Relaxed point defects in ZrNbC2 (I41/amd)

Each is one defect in a periodic cell, named by the atoms that it adds and removes. Nearby atoms may have rearranged, and its site needn't be the most stable one. Unless it was free, the lattice is the bulk crystal's, which may come from another functional.

One interstitial H atom (C8HNb4Zr4), relaxed in r2SCAN with the lattice free:
17
Lattice="-4.6277 -4.6472 0.0002 -9.2783 -9.2719 9.2111 11.6215 16.2134 -13.8054" pbc="T T T"
C 6.972 11.532 -11.48
C 9.308 13.869 -11.522
H 6.41 9.901 -9.778
Zr 4.626 9.194 -9.185
C 0.04 4.572 -6.87
C 2.342 6.902 -6.932
C 0.012 2.272 -4.583
Nb -0.017 4.516 -4.611
C 2.336 4.59 -4.642
Zr 2.335 6.913 -4.614
Zr -2.278 -0.084 -2.383
Nb -0.019 2.302 -2.276
C -4.629 -2.364 -0.014
C -2.284 -0.117 0.052
Nb -6.918 -4.722 2.348
Zr -4.638 -2.352 2.293
Nb -9.223 -9.15 4.629
